Relaxed structures from a DFT study of acetone adsorbed on amorphous SiO2 with 4.1 Si-CH3 per nm²

They can include metastable forms and reference structures, such as a clean host or a free molecule. Learned potentials proposed many of the starting structures, and made any amorphous part.

A slab (C9H30O55Si29), relaxed in r2SCAN+rVV10 with the first 34 atoms held:
123
Lattice="12.0481 0 0 -0.1842 12.0409 0 0 0 32" pbc="T T F"
H 6.495 8.504 5
H 1.397 2.37 5.221
H 5.891 4.253 5.189
H 11.44 11.547 5.236
O 0.269 11.591 5.618
O 0.771 2.226 5.933
O 8.161 3.645 6.092
H 10.633 4.226 6.212
Si 6.606 3.958 6.436
Si 6.571 8.685 6.449
Si 0.771 0.764 6.654
O 7.192 10.182 6.744
H 2.94 4.14 6.884
Si 9.444 3.98 7.027
O 5.941 2.668 7.147
O 7.549 7.546 7.092
O 5.076 8.57 7.086
O 2.237 0.405 7.21
O 6.488 5.182 7.481
O 9.145 0.083 7.704
O 11.695 0.874 7.784
O 9.067 5.368 7.81
O 3.884 10.753 7.875
O 9.703 2.679 7.951
Si 7.654 6.183 7.968
Si 7.948 10.878 8
Si 3.326 0.06 8.346
Si 10.2 1.178 8.301
Si 4.285 9.267 8.312
O 8.806 9.659 8.647
O 2.967 8.441 8.835
O 6.863 11.426 9.101
O 5.329 9.28 9.562
O 2.308 11.819 9.685
Si 2.982 4.301 8.336
O 2.972 5.895 8.491
O 4.472 1.163 8.659
Si 5.352 2.522 8.665
O 4.353 3.741 8.986
O 1.759 3.621 9.159
O 7.33 6.458 9.526
Si 2.84 7.035 9.596
O 6.508 2.64 9.816
O 10.327 1.08 9.902
Si 9.229 9.486 10.202
O 1.407 6.853 10.336
O 10.713 10.039 10.425
O 11.71 3.253 10.606
O 4.14 7.03 10.585
Si 1.28 3.337 10.688
O 9.041 7.978 10.721
Si 7.106 11.454 10.709
O 9.021 3.134 10.834
Si 4.979 8.396 10.915
Si 10.441 2.314 10.951
Si 7.568 2.414 11.024
Si 7.705 7.087 10.964
Si 2.029 0.328 11.13
O 7.904 0.845 11.061
O 8.215 10.365 11.092
O 2.004 1.961 11.191
O 0.339 11.868 11.348
O 6.421 7.956 11.515
O 1.661 4.621 11.641
Si 11.471 10.608 11.732
O 5.888 11.207 11.744
Si 1.156 6.17 11.792
O 3.97 9.25 11.85
O 8.063 5.98 12.063
O 0.368 9.367 12.163
O 2.796 11.671 12.251
O 10.725 1.739 12.419
O 11.708 6.216 12.428
O 7.043 2.728 12.54
O 1.946 7.196 12.803
Si 3.378 10.308 12.93
O 10.421 11.164 12.851
H 10.424 4.302 13.153
H 8.96 3.411 13.302
Si 1.163 8.554 13.314
Si 5.993 11.184 13.402
Si 10.306 0.613 13.506
H 4.464 3.263 13.546
H 3.171 4.479 13.611
Si 8.578 5.815 13.612
C 9.507 4.226 13.74
H 8.304 10.304 13.684
O 8.729 0.918 13.801
H 7.065 9.062 13.77
O 6.185 0.675 13.915
Si 7.352 1.791 13.878
O 2.268 9.581 13.867
O 4.561 10.661 13.947
Si 11.318 6.656 13.992
O 9.72 6.944 13.998
O 1.552 2.592 14.123
C 7.307 10.086 14.058
C 3.667 3.688 14.165
H 6.32 5.34 14.435
O 0.039 8.064 14.363
C 2.694 2.598 14.534
H 6.705 7.051 14.585
C 7.108 6.044 14.709
H 9.785 3.968 14.76
H 0.025 4.422 14.816
H 0.244 0.554 14.916
H 4.122 1.071 14.998
C 11.229 0.721 15.084
H 4.141 4.094 15.062
H 7.313 10.14 15.149
C -0.084 5.428 15.219
C 3.224 1.516 15.434
H 11.123 1.705 15.545
C 7.189 2.696 15.473
H 0.904 5.768 15.538
H 2.474 0.748 15.604
H 6.183 3.107 15.565
H 7.902 3.494 15.647
H 7.347 5.907 15.765
H 10.672 12.005 15.778
H 11.334 5.385 16.11
H 7.308 1.95 16.263
H 3.524 1.952 16.392

A slab (C9H30O55Si29), relaxed in r2SCAN+rVV10 with the first 34 atoms held:
123
Lattice="12.0481 0 0 -0.1842 12.0409 0 0 0 32" pbc="T T F"
H 6.495 8.504 5
H 1.397 2.37 5.221
H 5.891 4.253 5.189
H 11.44 11.547 5.236
O 0.269 11.591 5.618
O 0.771 2.226 5.933
O 8.161 3.645 6.092
H 10.633 4.226 6.212
Si 6.606 3.958 6.436
Si 6.571 8.685 6.449
Si 0.771 0.764 6.654
O 7.192 10.182 6.744
H 2.94 4.14 6.884
Si 9.444 3.98 7.027
O 5.941 2.668 7.147
O 7.549 7.546 7.092
O 5.076 8.57 7.086
O 2.237 0.405 7.21
O 6.488 5.182 7.481
O 9.145 0.083 7.704
O 11.695 0.874 7.784
O 9.067 5.368 7.81
O 3.884 10.753 7.875
O 9.703 2.679 7.951
Si 7.654 6.183 7.968
Si 7.948 10.878 8
Si 3.326 0.06 8.346
Si 10.2 1.178 8.301
Si 4.285 9.267 8.312
O 8.806 9.659 8.647
O 2.967 8.441 8.835
O 6.863 11.426 9.101
O 5.329 9.28 9.562
O 2.308 11.819 9.685
Si 2.998 4.307 8.334
O 2.998 5.901 8.479
O 4.469 1.163 8.659
Si 5.357 2.518 8.667
O 4.363 3.741 8.986
O 1.774 3.636 9.165
O 7.332 6.453 9.528
Si 2.851 7.031 9.594
O 6.51 2.623 9.819
O 10.335 1.086 9.9
Si 9.221 9.483 10.204
O 1.421 6.816 10.332
O 10.702 10.043 10.435
O 11.704 3.274 10.581
O 4.145 7.033 10.587
Si 1.274 3.344 10.68
O 9.044 7.972 10.716
Si 7.106 11.457 10.711
O 9.016 3.141 10.822
Si 10.438 2.332 10.933
Si 4.985 8.399 10.918
Si 7.571 2.407 11.03
Si 7.707 7.084 10.967
Si 2.019 0.321 11.126
O 7.929 0.841 11.059
O 8.201 10.354 11.093
O 1.968 1.956 11.203
O 0.334 11.857 11.353
O 6.426 7.959 11.513
O 1.653 4.598 11.677
Si 11.459 10.604 11.744
O 5.886 11.237 11.749
Si 1.169 6.162 11.801
O 3.98 9.258 11.853
O 8.066 5.99 12.076
O 0.345 9.362 12.186
O 2.789 11.672 12.247
O 10.74 1.764 12.403
O 11.719 6.214 12.43
O 7.054 2.718 12.543
O 1.956 7.204 12.791
Si 3.381 10.313 12.93
O 10.413 11.183 12.858
H 10.402 4.324 13.125
H 8.944 3.428 13.29
Si 1.166 8.55 13.323
Si 5.995 11.203 13.41
Si 10.319 0.642 13.496
H 3.769 1.98 13.578
Si 8.573 5.828 13.63
C 9.5 4.235 13.731
H 7.073 9.073 13.725
H 8.303 10.326 13.705
O 8.758 0.95 13.836
H 3.262 3.681 13.794
O 6.206 0.684 13.944
Si 7.361 1.813 13.906
O 2.269 9.587 13.863
O 4.556 10.687 13.947
H 2.112 2.335 14.011
Si 11.332 6.644 13.999
O 9.737 6.94 14.01
C 7.301 10.089 14.051
C 3.145 2.663 14.161
O 0.06 8.044 14.381
H 6.299 5.414 14.472
H 6.758 7.105 14.642
H 9.793 3.965 14.743
C 7.121 6.079 14.738
H 0.355 0.613 14.756
H -0.028 4.383 14.8
C 11.356 0.803 15.005
H 7.285 10.108 15.144
C -0.05 5.397 15.197
H 11.282 1.8 15.444
H 0.974 5.683 15.447
C 7.195 2.741 15.479
H 6.239 3.264 15.528
C 3.52 2.569 15.614
H 3.96 0.479 15.694
H 7.984 3.453 15.693
H 11.061 0.073 15.761
H 7.366 5.914 15.789
H 11.428 5.388 16.128
H 2.332 0.883 16.198
O 3.937 3.528 16.231
C 3.373 1.213 16.252
H 7.188 1.994 16.278
H 3.694 1.244 17.29

A slab (C9H30O55Si29), relaxed in r2SCAN+rVV10 with the first 34 atoms held:
123
Lattice="12.0481 0 0 -0.1842 12.0409 0 0 0 32" pbc="T T F"
H 6.495 8.504 5
H 1.397 2.37 5.221
H 5.891 4.253 5.189
H 11.44 11.547 5.236
O 0.269 11.591 5.618
O 0.771 2.226 5.933
O 8.161 3.645 6.092
H 10.633 4.226 6.212
Si 6.606 3.958 6.436
Si 6.571 8.685 6.449
Si 0.771 0.764 6.654
O 7.192 10.182 6.744
H 2.94 4.14 6.884
Si 9.444 3.98 7.027
O 5.941 2.668 7.147
O 7.549 7.546 7.092
O 5.076 8.57 7.086
O 2.237 0.405 7.21
O 6.488 5.182 7.481
O 9.145 0.083 7.704
O 11.695 0.874 7.784
O 9.067 5.368 7.81
O 3.884 10.753 7.875
O 9.703 2.679 7.951
Si 7.654 6.183 7.968
Si 7.948 10.878 8
Si 3.326 0.06 8.346
Si 10.2 1.178 8.301
Si 4.285 9.267 8.312
O 8.806 9.659 8.647
O 2.967 8.441 8.835
O 6.863 11.426 9.101
O 5.329 9.28 9.562
O 2.308 11.819 9.685
Si 2.997 4.307 8.336
O 2.991 5.901 8.481
O 4.469 1.165 8.659
Si 5.357 2.519 8.667
O 4.366 3.745 8.985
O 1.779 3.636 9.175
O 7.328 6.458 9.526
Si 2.849 7.032 9.596
O 6.512 2.625 9.818
O 10.33 1.083 9.9
Si 9.223 9.483 10.203
O 1.423 6.818 10.342
O 10.706 10.041 10.428
O 11.709 3.266 10.58
O 4.146 7.032 10.585
Si 1.278 3.342 10.69
O 9.042 7.973 10.72
Si 7.106 11.456 10.711
O 9.019 3.141 10.819
Si 10.44 2.33 10.933
Si 4.983 8.399 10.917
Si 7.573 2.41 11.028
Si 7.703 7.085 10.964
Si 2.026 0.327 11.128
O 7.92 0.841 11.066
O 8.208 10.359 11.092
O 1.982 1.961 11.214
O 0.334 11.874 11.34
O 6.424 7.959 11.515
O 1.642 4.599 11.688
Si 11.467 10.615 11.728
O 5.886 11.219 11.745
Si 1.163 6.159 11.809
O 3.972 9.252 11.851
O 8.057 5.977 12.063
O 0.375 9.38 12.153
O 2.787 11.666 12.248
O 10.736 1.761 12.402
O 11.701 6.234 12.418
O 7.064 2.725 12.543
O 1.944 7.203 12.805
Si 3.385 10.313 12.932
O 10.424 11.181 12.852
H 10.436 4.321 13.177
H 8.965 3.431 13.315
Si 1.17 8.567 13.303
Si 5.999 11.191 13.406
Si 10.328 0.639 13.496
Si 8.576 5.828 13.613
H 7.095 9.066 13.717
H 8.314 10.328 13.702
O 8.766 0.951 13.843
C 9.514 4.245 13.753
O 6.218 0.672 13.93
Si 7.364 1.803 13.892
O 2.273 9.585 13.869
O 4.567 10.667 13.947
Si 11.299 6.705 13.955
O 9.708 6.983 13.97
C 7.314 10.083 14.046
O 0.029 8.092 14.347
H 6.312 5.393 14.456
H 6.736 7.097 14.598
C 7.117 6.081 14.719
H 0.363 0.673 14.774
H 9.797 4.002 14.775
C 11.352 0.797 15.011
O 11.818 5.552 14.961
H 7.296 10.1 15.139
H 11.22 1.777 15.47
C 7.163 2.734 15.465
H 6.154 3.151 15.511
H 7.874 3.533 15.644
H 11.082 0.034 15.742
H 2.235 5.553 15.836
H 7.363 5.941 15.773
H 1.629 7.193 16.122
H 7.249 2.006 16.275
H 0.726 3.555 16.284
C 0.145 5.629 16.358
C 1.571 6.157 16.455
H 11.255 7.548 16.743
H 11.101 3.82 16.807
C 0.074 4.2 16.874
H 10.194 6.147 16.997
C 11.214 6.521 17.11
H 1.919 6.11 17.488
H 0.388 4.155 17.918
H 11.458 6.533 18.174

A slab (C9H30O55Si29), relaxed in r2SCAN+rVV10 with the first 34 atoms held:
123
Lattice="12.0481 0 0 -0.1842 12.0409 0 0 0 32" pbc="T T F"
H 6.495 8.504 5
H 1.397 2.37 5.221
H 5.891 4.253 5.189
H 11.44 11.547 5.236
O 0.269 11.591 5.618
O 0.771 2.226 5.933
O 8.161 3.645 6.092
H 10.633 4.226 6.212
Si 6.606 3.958 6.436
Si 6.571 8.685 6.449
Si 0.771 0.764 6.654
O 7.192 10.182 6.744
H 2.94 4.14 6.884
Si 9.444 3.98 7.027
O 5.941 2.668 7.147
O 7.549 7.546 7.092
O 5.076 8.57 7.086
O 2.237 0.405 7.21
O 6.488 5.182 7.481
O 9.145 0.083 7.704
O 11.695 0.874 7.784
O 9.067 5.368 7.81
O 3.884 10.753 7.875
O 9.703 2.679 7.951
Si 7.654 6.183 7.968
Si 7.948 10.878 8
Si 3.326 0.06 8.346
Si 10.2 1.178 8.301
Si 4.285 9.267 8.312
O 8.806 9.659 8.647
O 2.967 8.441 8.835
O 6.863 11.426 9.101
O 5.329 9.28 9.562
O 2.308 11.819 9.685
Si 2.997 4.307 8.336
O 2.991 5.901 8.482
O 4.469 1.165 8.659
Si 5.357 2.519 8.667
O 4.366 3.745 8.985
O 1.779 3.636 9.175
O 7.326 6.46 9.524
Si 2.849 7.032 9.597
O 6.512 2.626 9.817
O 10.329 1.083 9.9
Si 9.223 9.483 10.203
O 1.423 6.819 10.343
O 10.706 10.041 10.428
O 11.709 3.266 10.58
O 4.146 7.032 10.586
Si 1.278 3.343 10.69
O 9.04 7.973 10.72
Si 7.106 11.456 10.711
O 9.02 3.141 10.819
Si 10.44 2.33 10.932
Si 4.981 8.4 10.918
Si 7.573 2.41 11.028
Si 7.701 7.086 10.963
Si 2.026 0.327 11.127
O 7.92 0.841 11.065
O 8.207 10.359 11.093
O 1.983 1.962 11.214
O 0.331 11.878 11.336
O 6.423 7.961 11.515
O 1.642 4.599 11.688
Si 11.469 10.616 11.726
O 5.886 11.22 11.745
Si 1.162 6.159 11.81
O 3.97 9.254 11.851
O 8.053 5.975 12.059
O 0.382 9.384 12.147
O 2.784 11.666 12.249
O 10.736 1.762 12.402
O 11.7 6.232 12.418
O 7.065 2.725 12.543
O 1.942 7.203 12.807
Si 3.384 10.314 12.932
O 10.427 11.18 12.853
H 10.431 4.323 13.169
H 8.964 3.43 13.317
Si 1.169 8.569 13.301
Si 5.998 11.191 13.407
Si 10.329 0.638 13.495
Si 8.571 5.828 13.608
C 9.512 4.247 13.749
H 7.096 9.066 13.715
H 8.314 10.329 13.703
O 8.767 0.949 13.842
O 6.218 0.672 13.932
Si 7.366 1.802 13.892
O 2.273 9.585 13.87
O 4.566 10.668 13.946
Si 11.293 6.71 13.951
O 9.702 6.985 13.962
C 7.313 10.083 14.046
O 0.02 8.1 14.339
H 6.309 5.391 14.455
H 6.73 7.096 14.588
C 7.113 6.082 14.714
H 0.363 0.66 14.776
H 9.8 4.008 14.771
C 11.353 0.802 15.009
O 11.814 5.562 14.963
H 7.295 10.098 15.138
H 11.233 1.79 15.455
C 7.168 2.734 15.466
H 6.158 3.142 15.517
H 7.875 3.537 15.641
H 11.073 0.051 15.751
H 7.36 5.948 15.769
H 2.19 5.635 15.954
H 1.517 7.256 16.202
H 7.265 2.006 16.276
H 0.716 3.587 16.318
C 0.076 5.646 16.376
C 1.477 6.22 16.537
H 11.107 7.533 16.72
H 11.068 3.806 16.785
C 0.028 4.214 16.887
H 10.083 6.098 16.93
C 11.085 6.505 17.086
H 1.778 6.187 17.586
H 0.309 4.175 17.941
H 11.283 6.523 18.159
